Relaxed crystal structures

ThAu2Ga2 (I4/mmm), relaxed in PBE:
{"group": "I4/mmm", "cell": {"a": 4.255, "c": 11.56}, "sites": [["Th", "2a", 0, 0, 0], ["Ga", "4d", 0, 0.5, 0.25], ["Au", "4e", 0, 0, 0.3831]]}

ThAu2Zn2 (I4/mmm), relaxed in PBE:
{"group": "I4/mmm", "cell": {"a": 4.086, "c": 12.402}, "sites": [["Th", "2a", 0, 0, 0], ["Zn", "4d", 0, 0.5, 0.25], ["Au", "4e", 0, 0, 0.3885]]}
